Relaxed structures from a DFT study of an O vacancy near the interface of SiO2 on Si0.75Ge0.25(110) strained to Si

They can include metastable forms and reference structures, such as a clean host or a free molecule. Learned potentials proposed many of the starting structures, and made any amorphous part.

A periodic cell (Ge48H12O145Si256, charge +1, net moment 1 μB), relaxed in HSE06:
461
Lattice="10.8886 11.5491 0 -10.8886 11.5491 0 -0.1192 0.8476 31.2664" pbc="T T T"
Si 1.585 4.158 0.489
Si 2.913 6.183 0.517
Si 1.586 15.607 0.522
Si -2.957 6.038 0.614
Si -9.353 11.876 0.647
Si 7.908 13.699 0.626
Si -2.985 13.774 0.627
Si -2.939 17.634 0.649
Si 1.392 7.918 0.701
Si -8.127 9.883 0.747
Si 1.417 11.865 0.67
Si 2.912 13.654 0.736
Si 2.883 17.58 0.703
Si 1.497 19.45 0.715
Si -4.182 8.025 0.835
Si -2.841 9.938 0.804
Si 2.654 9.89 0.781
Si -4.253 11.791 0.836
Si -7.965 13.781 0.773
Si 6.773 8.07 0.924
Si 8.177 9.915 0.895
Si 6.692 11.698 0.869
Si -4.252 15.724 0.867
Si 6.639 15.653 0.86
Si -1.365 2.221 2.42
Si 0.057 4.155 2.413
Si 0.046 15.658 2.425
Si 0.04 0.328 2.521
Si -1.42 6.007 2.454
Si -0.061 11.862 2.532
Si -1.422 13.783 2.454
Si -1.371 17.567 2.451
Si 4.025 6.081 2.618
Ge -0.034 7.95 2.611
Si -1.387 9.926 2.626
Ge 0.04 19.492 2.612
Si -6.866 9.91 2.719
Si 3.975 9.906 2.725
Si 4.08 13.705 2.742
Si 4.043 17.591 2.732
Si -1.276 21.489 2.694
Ge -5.475 7.987 2.806
Ge 5.395 8.009 2.821
Si -5.523 11.815 2.781
Si 5.367 11.77 2.772
Si -6.835 13.739 2.793
Ge -5.51 15.7 2.839
Ge 5.404 15.663 2.849
Si 8.186 13.749 4.443
Si 1.29 4.175 4.467
Si -2.687 6.036 4.498
Si 2.671 6.064 4.539
Si 1.219 11.825 4.541
Si -2.739 13.764 4.468
Si 1.296 15.706 4.47
Si -2.671 17.594 4.487
Si 1.287 7.944 4.621
Ge -8.229 9.91 4.648
Ge -2.718 9.911 4.615
Ge 8.2 9.909 4.628
Si -9.633 11.834 4.557
Si 6.806 11.843 4.607
Si -4.103 11.854 4.622
Ge 2.619 13.739 4.6
Si 2.679 17.591 4.615
Si 1.322 19.491 4.64
Si -4.058 7.939 4.686
Si 6.841 7.948 4.686
Ge 2.627 9.908 4.657
Ge -8.268 13.765 4.65
Si -4.037 15.701 4.671
Si 6.87 15.669 4.681
Si -0.028 0.245 6.516
Ge -1.411 2.171 6.468
Ge -0.011 4.157 6.481
Si -1.39 6.088 6.464
Si 4.078 6.054 6.464
Si -0.044 11.801 6.512
Si 5.467 11.812 6.547
Ge -1.427 13.728 6.478
Ge -0.011 15.7 6.483
Si -1.382 17.641 6.46
Si 4.089 17.587 6.511
Si -5.454 7.971 6.576
Si -0.031 7.981 6.559
Si 5.438 7.974 6.575
Si -6.797 9.904 6.573
Si -1.376 9.894 6.582
Si 4.088 9.904 6.566
Si -5.429 11.817 6.563
Ge -6.806 13.77 6.595
Ge 4.075 13.754 6.565
Si -5.419 15.71 6.562
Si 5.474 15.688 6.564
Si -0.018 19.531 6.564
Si -1.366 21.441 6.603
Ge -2.767 6.064 8.419
Ge 2.719 6.059 8.447
Ge -2.759 17.617 8.42
Si 1.338 4.113 8.472
Si -4.139 8.011 8.525
Si 1.339 8.004 8.475
Si 6.749 8.01 8.532
Si -8.146 9.877 8.505
Si -2.744 9.903 8.496
Si 2.742 9.879 8.501
Si 8.145 9.902 8.506
Ge -9.538 11.821 8.477
Si -4.095 11.822 8.489
Ge 1.345 11.82 8.47
Si 6.794 11.82 8.482
Si -2.766 13.747 8.467
Si 8.131 13.741 8.458
Si -8.184 13.777 8.533
Si 2.703 13.772 8.515
Si 6.776 15.649 8.497
Si -4.114 15.661 8.496
Si 1.337 15.659 8.476
Ge 2.72 17.602 8.475
Si 1.343 19.55 8.486
Si -1.398 2.191 10.385
Si -0.009 4.089 10.4
Ge -1.342 6.066 10.392
Si 4.076 6.092 10.414
Si 0.019 8.027 10.428
Si -1.376 9.905 10.409
Ge -5.484 11.819 10.442
Si -0.036 11.824 10.436
Ge 5.405 11.818 10.439
Si -1.4 13.742 10.39
Si -0.011 15.637 10.406
Ge -1.342 17.617 10.399
Si 4.08 17.639 10.43
Si 0.019 19.576 10.435
Si -1.378 21.454 10.42
Si -0.036 23.372 10.438
Si -5.458 7.991 10.478
Si 5.43 7.989 10.488
Si -6.852 9.865 10.471
Si 4.036 9.864 10.469
Si -6.878 13.756 10.465
Si 4.008 13.754 10.454
Ge -5.474 15.679 10.458
Ge 5.416 15.675 10.46
Si 1.319 4.104 12.344
Ge 2.676 6.071 12.341
Si -2.756 13.748 12.316
Si 8.132 13.746 12.311
Ge 2.674 17.62 12.349
Ge -2.755 6.058 12.377
Si -4.144 7.998 12.431
Si 1.308 8.026 12.401
Si -8.182 9.906 12.416
Ge -2.727 9.906 12.383
Si 2.71 9.902 12.416
Ge 8.157 9.903 12.392
Si -9.547 11.807 12.356
Si -4.112 11.842 12.398
Si 1.347 11.807 12.354
Si 6.773 11.841 12.399
Si -8.213 13.739 12.391
Si 2.675 13.74 12.384
Si -4.108 15.647 12.411
Si 6.782 15.646 12.412
Si 1.317 15.655 12.35
Ge -2.755 17.607 12.386
Si 1.307 19.577 12.408
Si 6.739 7.996 12.453
Ge -1.37 2.22 14.243
Ge -1.365 13.772 14.246
Si 0.008 4.157 14.288
Si -1.357 6.067 14.298
Ge 4.1 6.07 14.326
Si -0.028 7.984 14.346
Si -5.47 11.832 14.318
Ge 0.018 11.787 14.343
Si 5.414 11.83 14.32
Si -6.837 13.722 14.298
Si 4.052 13.725 14.292
Si -5.467 15.622 14.324
Si 5.42 15.625 14.325
Si 0.01 15.71 14.3
Si -1.359 17.62 14.309
Ge 4.098 17.621 14.326
Ge 0.009 23.33 14.344
Si -5.465 8.041 14.387
Si 5.429 8.036 14.425
Si -6.858 9.927 14.384
Si -1.4 9.869 14.371
Si 4.033 9.922 14.389
Si -0.031 19.535 14.353
Si -1.412 21.413 14.381
Si 1.456 4.102 16.145
Ge -2.814 6.06 16.183
Si -4.128 11.833 16.245
Si 1.457 15.656 16.161
Ge -2.809 17.61 16.203
Si 2.726 6.038 16.262
Si -2.811 9.913 16.252
Si 8.065 9.908 16.266
Si -9.546 11.848 16.332
Si 6.747 11.827 16.253
Si 1.355 11.858 16.333
Si -8.12 13.717 16.251
Si 2.779 13.727 16.251
Ge 8.191 13.745 16.259
Ge -2.68 13.75 16.268
Si -4.144 15.643 16.252
Si 6.735 15.644 16.258
Si 2.727 17.592 16.262
Si -4.197 8.025 16.377
Ge 1.303 7.975 16.356
Si 6.682 8.018 16.444
Si -8.185 9.929 16.366
Si 2.702 9.931 16.368
Ge 1.298 19.527 16.364
Si -1.374 5.94 18.038
Si 0.182 4.193 18.058
Si 0.206 15.755 18.095
Si -1.367 17.489 18.062
Si -1.231 2.33 18.165
Si 4.03 5.977 18.204
Si -0.235 7.978 18.239
Si -1.485 9.979 18.165
Si -5.441 11.799 18.193
Si 5.443 11.801 18.213
Si -6.777 13.731 18.192
Si 4.115 13.738 18.2
Si -1.21 13.888 18.182
Si -5.445 15.653 18.211
Si 5.446 15.664 18.231
Si 4.04 17.547 18.195
Si -0.241 19.537 18.249
Si -1.505 21.525 18.182
Si -0.037 11.818 18.254
Si -0.05 23.365 18.258
Si -5.598 7.954 18.353
Si 5.241 7.95 18.433
Si -6.892 9.98 18.364
Si 3.982 9.985 18.375
O -2.289 5.503 19.341
H -7.692 13.722 19.371
H 3.186 13.729 19.367
O -2.246 14.308 19.394
O 8.627 14.303 19.38
O -2.297 17.055 19.358
O 1.024 4.323 19.484
O -4.468 11.732 19.52
O 6.411 11.734 19.545
O 1.063 15.905 19.515
O 3.106 17.56 19.548
O 3.104 5.933 19.561
O -2.362 10.129 19.558
O 8.475 10.083 19.563
O -10.034 11.61 19.615
O 0.836 11.583 19.633
O -4.503 15.644 19.569
O 6.39 15.659 19.59
O -7.767 10.289 19.739
O -4.78 7.689 19.78
O 3.109 10.282 19.757
Si -2.919 4.131 19.925
O 5.899 7.7 19.947
Si -2.931 15.676 19.927
Si 1.901 5.311 20.425
Si 1.921 16.934 20.434
Si 0.277 7.907 20.514
Si -3.476 10.873 20.452
Si 7.394 10.856 20.473
Si 0.272 19.511 20.524
Si 1.751 10.639 20.574
Si -9.113 10.677 20.565
O 1.019 6.539 20.992
O 1.068 9.24 20.998
O 1.012 18.14 20.996
O 1.072 20.839 20.99
H -1.04 7.938 21.174
H -1.042 19.543 21.192
Si -4.761 8.192 21.309
O -4.244 9.723 21.293
O 6.598 9.752 21.349
O -2.594 4.137 21.483
Si 6.01 8.252 21.456
O -2.834 11.912 21.508
O 8.083 11.87 21.523
O -2.654 15.682 21.493
O 2.481 4.484 21.675
O 2.537 16.18 21.714
O -8.911 11.498 21.931
O -6.236 8.185 21.992
O 1.924 11.427 21.972
O -3.867 7.232 22.28
O 4.591 8.349 22.262
O 3.007 13.703 22.401
O -3.957 18.831 22.392
O -7.752 13.651 22.639
O 4.965 15.497 22.583
O -5.942 15.557 22.584
Si 3.363 15.248 22.704
Si -7.532 15.247 22.751
Si -2.137 4.611 22.934
Si -2.191 16.167 22.936
O -1.686 6.171 23.014
Si -3.213 12.393 23.001
Si 7.744 12.378 23.013
O 6.633 13.542 23.013
O -4.293 13.581 23.026
O -1.735 17.728 22.986
Si 2.059 12.59 23.075
Si -8.78 12.523 23.166
O -0.89 3.74 23.449
Si -2.765 7.29 23.481
O -0.951 15.284 23.451
Si -2.784 18.844 23.521
Si -6.416 8.304 23.595
O 0.676 13.246 23.602
Si 6.118 14.948 23.592
Si -4.816 14.986 23.611
O 0.751 1.709 23.658
O -2.456 8.885 23.658
O 9.088 12.846 23.735
O -2.416 20.426 23.721
O -3.497 4.371 23.807
O -3.887 11.168 23.775
O -1.872 12.823 23.767
O -3.533 15.948 23.832
Si 4.507 8.452 23.878
O 7.113 11.185 23.877
O -7.668 9.231 23.957
Si -0.64 2.313 24.17
O -5.051 8.907 24.237
Si -0.706 13.851 24.16
O 4.17 18.379 24.223
O 2.94 4.098 24.273
O 2.958 15.48 24.27
O 5.923 8.966 24.446
O 3.355 9.445 24.395
Si -3.658 9.719 24.4
O 2.762 11.964 24.396
O 4.213 6.997 24.523
Si 7.331 9.74 24.511
O -8.205 11.724 24.454
H 0.547 9.668 24.639
H 0.397 20.68 24.781
O 0.793 21.55 24.794
Si -8.501 10.208 24.941
O -3.038 6.865 25.042
O 5.396 14.796 25.046
O -5.556 14.843 25.052
O -2.995 18.399 25.083
Si 2.534 10.576 25.187
O 0.975 10.184 25.322
Si 3.94 15.286 25.544
Si -7.013 15.338 25.565
Si 3.65 18.21 25.748
O -0.765 2.541 25.779
O -0.781 14.081 25.773
O 2.054 18.503 25.836
O 2.006 6.996 25.935
Si 3.611 6.704 26.012
O -3.298 9.945 25.958
O 7.674 9.936 26.077
O -0.616 7.202 26.198
O -0.524 18.694 26.184
O -1.787 4.894 26.308
Si -2.075 6.483 26.288
O 3.995 16.719 26.296
Si -2.014 18.041 26.318
O 3.954 5.168 26.412
O -1.733 16.455 26.378
O -8.034 9.943 26.475
H -4.24 12.271 26.483
H 7.656 12.417 26.491
O 3.374 14.113 26.524
O -7.649 14.176 26.474
O -6.486 7.791 26.608
O 3.039 10.778 26.73
Si -1.416 3.459 26.94
Si 0.79 7.08 26.989
Si -4.143 10.897 26.974
Si 7.159 11.157 27.007
Si -1.383 14.997 26.965
Si 0.891 18.522 26.953
O -5.598 10.263 27.142
O 5.537 11.24 27.088
Si -6.813 9.239 27.265
O -2.8 6.96 27.644
O 8.117 14.396 27.599
O -2.741 14.457 27.662
O -2.705 18.618 27.65
Si 4.181 10.891 27.825
O -9.494 12.819 27.803
O 1.36 12.768 27.803
O 1.061 17.176 27.813
O 0.849 5.782 27.921
Si 2.662 13.676 27.872
Si -8.234 13.814 27.92
O 1.028 8.322 27.985
O 1.081 19.732 27.991
O -0.419 3.588 28.206
O -0.305 15.066 28.18
O -3.444 10.88 28.432
O 7.572 10.846 28.539
O -1.061 12.034 28.566
O 9.924 11.977 28.618
O 2.173 3.626 28.658
O -1.237 9.437 28.709
O 3.829 12.545 28.662
O 2.286 14.998 28.704
Si 0.796 4.457 28.807
O -7.033 8.901 28.835
O 4.255 9.62 28.801
O -7.134 13.051 28.83
Si 0.921 15.914 28.784
O -1.128 20.926 28.76
O -3.755 4.901 28.906
Si 7.362 14.87 28.943
O -3.728 16.619 28.881
Si -3.538 6.492 28.987
O 5.913 7.445 28.959
Si -10.282 12.074 28.989
Si 0.482 12.113 29.007
O 5.874 14.184 28.954
Si -3.483 15.032 28.984
Si -3.537 18.213 28.962
O -4.995 7.175 29.091
Si 0.307 9.188 29.114
Si -2.002 10.811 29.092
O -4.952 14.396 29.069
Si 0.434 20.677 29.107
O 1.182 22.114 29.135
O 1.075 10.62 29.198
Si 9.03 10.751 29.19
Si 4.858 8.394 29.754
Si -6.142 8.015 29.857
Si 4.858 13.344 29.86
Si -6.083 13.628 29.908
O -2.609 6.855 30.276
O 8.2 14.462 30.273
O -2.597 14.664 30.304
O 0.697 16.361 30.313
O -2.665 18.559 30.292
O 0.58 4.836 30.363
O 3.693 7.47 30.424
O -10.158 12.839 30.409
O 0.645 12.896 30.409
O 0.372 8.557 30.593
O 0.524 20.054 30.587
O -2.063 10.907 30.694
O 5.635 12.275 30.747
O 3.871 14.235 30.737
O 3.773 18.551 30.659
O 8.964 10.832 30.789
O -5.374 12.473 30.783
O -5.395 9.017 30.874
O 5.655 9.171 30.903
H -7.314 10.744 30.865
H 3.48 10.774 30.909
O -6.88 14.619 30.903
H 5.499 16.487 31.044
H -5.361 16.668 31.026

A periodic cell (Ge48H12O145Si256), relaxed in HSE06:
461
Lattice="10.8886 11.5491 0 -10.8886 11.5491 0 -0.1192 0.8476 31.2664" pbc="T T T"
Si 1.472 4.077 0.568
Si -2.933 6.072 0.638
Si 1.475 7.88 0.646
Si -9.405 11.864 0.625
Si 1.501 11.858 0.635
Si 7.925 13.706 0.649
Si 1.502 15.63 0.561
Si -2.925 17.624 0.63
Si 2.845 5.994 0.717
Si -8.169 9.878 0.718
Si 2.728 9.865 0.711
Si -2.941 13.678 0.665
Si 2.844 17.581 0.68
Si 1.454 19.451 0.651
Si -4.19 8.027 0.845
Si 6.666 8.01 0.783
Si -2.838 9.935 0.812
Si 8.031 9.919 0.768
Si -8.003 13.748 0.781
Si 2.898 13.743 0.793
Si -4.18 15.661 0.839
Si 6.676 15.678 0.848
Si -4.281 11.763 0.871
Si 6.617 11.764 0.863
Si -0.016 0.289 2.501
Si -1.408 2.19 2.47
Si -0.006 4.109 2.473
Si -1.406 6.017 2.469
Si 0.004 11.835 2.515
Si -1.386 13.735 2.478
Si 0.008 15.663 2.463
Si -1.403 17.567 2.466
Ge 0.013 7.939 2.563
Si -1.356 9.913 2.617
Ge 0.006 19.495 2.57
Si -1.375 21.458 2.586
Si 4.018 6.029 2.736
Si -6.914 9.898 2.706
Si 3.978 9.897 2.701
Si 4.014 17.592 2.714
Ge -5.505 7.99 2.8
Ge 5.378 7.984 2.765
Si -5.562 11.79 2.796
Si 5.336 11.789 2.792
Si -6.853 13.726 2.792
Si 4.044 13.724 2.802
Ge -5.481 15.661 2.807
Ge 5.395 15.671 2.821
Si 1.272 4.154 4.495
Si -2.695 6.041 4.497
Si -9.668 11.809 4.536
Si 1.232 11.808 4.548
Si -2.733 13.733 4.472
Si 8.146 13.735 4.47
Si 1.276 15.706 4.491
Si -2.696 17.587 4.491
Si 2.659 6.036 4.619
Si 1.292 7.934 4.611
Si 6.814 7.938 4.647
Ge -8.256 9.896 4.646
Ge -2.708 9.898 4.602
Ge 2.639 9.892 4.645
Ge 8.177 9.896 4.585
Si -4.111 11.831 4.618
Si 6.776 11.83 4.62
Ge -8.291 13.741 4.645
Si 2.659 17.592 4.605
Si 1.288 19.486 4.612
Si -4.072 7.94 4.676
Ge 2.601 13.743 4.651
Si -4.034 15.671 4.661
Si 6.852 15.676 4.666
Si -0.047 0.237 6.505
Ge -1.432 2.162 6.48
Ge -0.031 4.145 6.499
Si 4.077 6.036 6.509
Si -1.399 6.086 6.465
Si -0.032 7.974 6.549
Si -0.043 11.785 6.513
Ge -1.428 13.71 6.483
Ge -0.029 15.696 6.495
Si -1.401 17.634 6.461
Si 4.075 17.589 6.502
Si -0.035 19.523 6.549
Si -5.461 7.968 6.572
Si 5.43 7.965 6.556
Si -6.81 9.895 6.566
Si -1.382 9.883 6.582
Si 4.08 9.891 6.565
Si -5.434 11.801 6.56
Si 5.453 11.8 6.561
Ge -6.819 13.749 6.587
Ge 4.072 13.752 6.592
Si -5.424 15.687 6.553
Si 5.464 15.691 6.557
Si -1.385 21.431 6.568
Ge -2.771 6.061 8.422
Ge -2.771 17.609 8.419
Si 1.33 4.104 8.481
Ge 2.713 6.049 8.476
Si -4.146 8.007 8.524
Si 1.333 7.995 8.474
Si 6.743 8.005 8.512
Si -8.154 9.871 8.499
Si -2.747 9.895 8.498
Si 2.736 9.869 8.5
Si 8.141 9.895 8.486
Ge -9.549 11.813 8.465
Si -4.1 11.812 8.488
Ge 1.343 11.812 8.472
Si 6.787 11.811 8.487
Si -2.767 13.735 8.47
Si 8.119 13.735 8.467
Si -8.192 13.767 8.529
Si 2.697 13.768 8.532
Si -4.119 15.646 8.489
Si 6.769 15.649 8.492
Si 1.33 15.654 8.479
Ge 2.712 17.599 8.471
Si 1.332 19.545 8.471
Si -1.402 2.187 10.388
Si -0.014 4.083 10.409
Ge -1.345 6.063 10.394
Si 4.076 6.087 10.429
Si 0.017 8.022 10.429
Si -1.378 9.901 10.413
Ge -5.487 11.813 10.442
Si -0.037 11.819 10.438
Ge 5.401 11.813 10.441
Si -1.401 13.736 10.392
Si -0.013 15.633 10.408
Ge -1.345 17.612 10.392
Si 4.076 17.637 10.426
Si 0.017 19.571 10.426
Si -1.379 21.449 10.402
Si -0.038 23.368 10.432
Si -5.461 7.987 10.478
Si 5.428 7.986 10.47
Si -6.857 9.86 10.467
Si 4.032 9.859 10.468
Si -6.881 13.75 10.462
Si 4.007 13.75 10.464
Ge -5.475 15.672 10.456
Ge 5.413 15.673 10.457
Si 1.319 4.103 12.349
Si -9.543 11.806 12.349
Si -2.755 13.744 12.318
Si 8.132 13.744 12.314
Si 1.32 15.652 12.348
Ge 2.677 17.618 12.349
Ge -2.753 6.057 12.381
Ge 2.677 6.068 12.352
Si -4.144 7.996 12.433
Si 1.308 8.025 12.404
Si 6.744 7.995 12.426
Si -8.181 9.903 12.414
Ge -2.725 9.903 12.39
Si 2.708 9.902 12.416
Ge 8.162 9.902 12.377
Si -4.113 11.839 12.398
Si 1.346 11.805 12.357
Si 6.775 11.838 12.396
Si -8.211 13.738 12.39
Si 2.677 13.737 12.392
Si -4.105 15.644 12.408
Si 6.782 15.645 12.408
Ge -2.753 17.605 12.38
Si 1.308 19.574 12.4
Ge -1.363 2.222 14.241
Ge -1.361 13.769 14.247
Si 0.013 4.16 14.295
Si -1.355 6.069 14.302
Ge 4.103 6.071 14.331
Si -5.467 11.831 14.318
Ge 0.023 11.783 14.35
Si 5.421 11.83 14.317
Si -6.829 13.726 14.295
Si 4.059 13.725 14.296
Si -5.46 15.625 14.325
Si 5.427 15.625 14.324
Si 0.014 15.708 14.293
Si -1.354 17.617 14.302
Ge 4.105 17.621 14.328
Si -0.024 19.533 14.347
Ge 0.02 23.334 14.339
Si -5.457 8.042 14.393
Si -0.025 7.984 14.352
Si 5.43 8.04 14.386
Si -6.854 9.926 14.383
Si -1.4 9.868 14.381
Si 4.034 9.924 14.385
Si -1.399 21.416 14.363
Si 1.465 15.656 16.149
Si 1.463 4.109 16.152
Ge -2.803 6.064 16.193
Si 8.085 9.914 16.247
Si -4.124 11.834 16.244
Si 6.763 11.831 16.242
Si -8.106 13.728 16.249
Ge -2.803 17.614 16.194
Si 2.734 6.044 16.27
Si -2.803 9.917 16.27
Si -9.528 11.859 16.325
Si 1.366 11.855 16.337
Ge -2.675 13.749 16.27
Si 2.785 13.726 16.253
Ge 8.209 13.75 16.262
Si -4.136 15.645 16.255
Si 6.75 15.645 16.254
Si 2.735 17.591 16.264
Si -4.192 8.029 16.39
Ge 1.303 7.978 16.365
Si 6.696 8.027 16.38
Si -8.179 9.932 16.365
Si 2.713 9.926 16.372
Ge 1.309 19.527 16.358
Si 0.206 4.209 18.078
Si -1.361 5.949 18.052
Si 0.201 15.763 18.07
Si -1.362 17.502 18.054
Si -1.209 2.342 18.169
Si 4.051 5.99 18.204
Si -1.476 9.996 18.188
Si -5.435 11.806 18.192
Si 5.452 11.797 18.193
Si -6.766 13.739 18.194
Si 4.127 13.736 18.197
Si -1.201 13.887 18.18
Si -5.429 15.66 18.222
Si 5.46 15.66 18.223
Si 4.051 17.539 18.198
Si -1.467 21.533 18.153
Si -0.23 7.99 18.257
Si -0.012 11.825 18.269
Si -0.216 19.539 18.253
Si -0.025 23.378 18.251
Si -5.606 7.959 18.362
Si 5.299 7.951 18.362
Si -6.891 9.991 18.366
Si 4.004 9.976 18.375
O -2.284 5.51 19.348
H -7.685 13.728 19.369
H 3.205 13.726 19.37
O -2.234 14.308 19.393
O 8.642 14.311 19.378
O -2.275 17.054 19.356
O 1.064 4.349 19.495
O 8.53 10.117 19.535
O -4.466 11.742 19.52
O 6.425 11.724 19.517
O 1.048 15.921 19.489
O 3.132 5.973 19.565
O -2.348 10.163 19.581
O -10.028 11.617 19.62
O 0.877 11.601 19.638
O -4.483 15.651 19.578
O 6.401 15.656 19.582
O 3.137 17.517 19.562
O -7.755 10.316 19.744
O -4.803 7.706 19.797
O 6.127 7.686 19.783
O 3.14 10.283 19.757
Si -2.912 4.134 19.928
Si -2.909 15.679 19.934
Si 1.936 5.344 20.437
Si 7.432 10.871 20.44
Si 1.929 16.908 20.43
Si 0.297 7.934 20.532
Si -3.477 10.897 20.47
Si 0.314 19.515 20.531
Si -9.099 10.7 20.579
Si 1.792 10.661 20.59
O 1.042 6.564 21
O 1.092 9.267 20.996
O 1.061 18.145 20.996
O 1.1 20.854 21.002
H -1.017 7.963 21.199
H -1 19.538 21.197
Si -4.786 8.219 21.324
Si 6.173 8.183 21.314
O -4.242 9.74 21.299
O 6.675 9.721 21.291
O -2.593 4.138 21.485
O -2.864 11.95 21.528
O 8.099 11.927 21.462
O -2.614 15.686 21.496
O 2.528 4.535 21.691
O 2.498 16.081 21.682
O -8.894 11.54 21.936
O -6.264 8.246 22
O 4.714 8.153 22.027
O 1.988 11.457 21.972
O -3.911 7.242 22.293
O -3.802 18.775 22.265
O 3.082 13.667 22.579
O 4.95 15.532 22.569
O -5.908 15.574 22.618
O -7.764 13.712 22.674
Si 3.355 15.249 22.738
Si -7.505 15.301 22.789
Si -2.158 4.624 22.94
Si -2.129 16.144 22.944
O -1.718 6.187 23.009
Si -3.208 12.405 23.04
Si 7.733 12.418 22.957
O 6.618 13.574 22.982
O -1.635 17.694 23.016
O -4.284 13.596 23.115
Si 2.111 12.524 23.177
Si -8.785 12.57 23.178
O -0.903 15.232 23.436
O -0.905 3.766 23.463
Si -2.804 7.294 23.49
Si -2.705 18.828 23.47
Si -6.452 8.355 23.605
Si 4.545 8.376 23.62
Si 6.089 14.968 23.585
O -2.371 20.42 23.619
O 0.728 1.73 23.652
O -2.486 8.883 23.671
O 7.093 11.179 23.729
O 9.062 12.873 23.716
O 0.722 13.196 23.669
Si -4.786 15.024 23.662
O -3.52 4.386 23.803
O -3.89 11.175 23.795
O -1.846 12.8 23.783
O -3.479 15.961 23.836
O 3.313 9.361 23.882
O -7.691 9.299 23.973
Si -0.664 2.33 24.173
O 5.928 8.96 24.241
Si -0.666 13.814 24.183
O 4.104 18.434 24.211
O 2.98 4.187 24.305
O -5.079 8.934 24.25
O 2.947 15.609 24.271
O 4.212 6.992 24.392
Si -3.674 9.725 24.421
Si 7.346 9.743 24.361
O -8.205 11.788 24.474
O 2.763 11.81 24.485
H 0.596 9.164 24.842
O 0.79 21.638 24.846
H 0.368 20.78 24.86
O -3.081 6.858 25.046
O 0.965 10.036 24.975
Si -8.501 10.277 24.976
Si 2.562 10.28 24.982
O 5.352 14.814 25.028
O -3.004 18.424 25.031
O -5.524 14.96 25.112
Si 3.914 15.352 25.553
Si -6.975 15.492 25.615
Si 3.622 18.251 25.75
O -0.784 2.553 25.78
O -0.759 14.079 25.785
Si 3.62 6.86 25.908
O 1.98 6.973 25.862
O 7.745 9.985 25.904
O 2.02 18.494 25.881
O -3.312 9.94 25.978
O -0.624 7.143 26.126
O -0.579 18.678 26.149
O -1.862 4.884 26.332
Si -2.106 6.479 26.285
O -1.828 16.414 26.333
O 4.038 16.788 26.296
Si -2.063 18.012 26.285
O 4.023 5.359 26.412
O 3.225 9.971 26.441
O -8.005 10.021 26.501
H 6.014 11.771 26.538
H -4.251 12.268 26.489
O 3.275 14.248 26.524
O -7.64 14.355 26.539
O -6.504 7.848 26.58
Si 0.776 7.059 26.935
Si -1.443 3.452 26.953
Si 6.69 10.557 27.004
Si -4.127 10.906 27.006
Si -1.417 14.978 26.956
Si 0.822 18.582 26.957
Si 4.129 8.81 27.165
O 5.643 9.359 27.241
O -5.575 10.271 27.234
Si -6.811 9.268 27.291
O -2.774 7.041 27.64
O -2.729 14.309 27.644
O 8.128 14.346 27.64
O -2.764 18.561 27.631
O 0.98 8.365 27.847
O -9.498 12.901 27.813
O 1.396 12.859 27.806
O 0.854 5.822 27.945
Si 2.666 13.84 27.949
O 0.898 17.33 27.943
O 1.007 19.873 27.892
Si -8.238 13.899 27.956
O -0.419 3.627 28.196
O -0.392 15.146 28.198
O -3.39 10.919 28.442
O 7.473 10.886 28.376
O 9.869 12.047 28.543
O -0.999 12.041 28.574
O 2.153 3.676 28.744
O 3.792 8.515 28.738
O 2.187 15.184 28.717
O -1.205 21.002 28.702
Si 0.768 4.5 28.844
O -7.042 8.864 28.845
O -1.205 9.45 28.755
O -7.123 13.111 28.827
O 3.76 13.051 28.843
Si 0.804 16.01 28.838
O -3.495 4.953 28.939
Si -3.471 6.549 29.003
Si -10.347 12.146 28.959
Si 0.562 12.131 28.978
Si -3.375 14.859 29.026
Si 7.46 14.906 29.008
O -3.334 16.454 28.977
Si -3.418 18.046 29.009
O -4.981 7.128 29.095
Si 0.363 9.201 29.062
O 1.13 10.624 29.147
Si -1.949 10.841 29.112
Si 8.917 10.834 29.055
O -4.924 14.433 29.117
O 5.937 14.406 29.105
O -4.971 18.494 29.103
Si 0.355 20.759 29.055
O 1.114 22.187 29.111
Si 4.758 7.809 29.836
Si -6.135 7.975 29.855
Si 4.802 13.626 29.93
Si -6.077 13.658 29.927
O -2.585 6.985 30.301
O -2.554 14.378 30.347
O 8.309 14.466 30.328
O -2.562 18.555 30.297
O 0.515 4.865 30.399
O -10.234 12.875 30.401
O 0.687 12.884 30.406
O 0.552 16.382 30.39
O 0.516 8.501 30.507
O 0.474 20.098 30.521
O 3.811 6.856 30.734
O -2.053 10.936 30.714
O 8.795 10.929 30.658
O 3.769 18.522 30.662
O 5.495 8.908 30.769
H 3.569 10.722 30.849
O -5.381 12.487 30.795
O 5.506 12.463 30.799
O -5.387 8.985 30.867
H -7.334 10.748 30.854
O -6.903 14.623 30.927
O 3.987 14.602 30.928
H -5.265 16.526 30.986
H 5.58 16.568 31.001
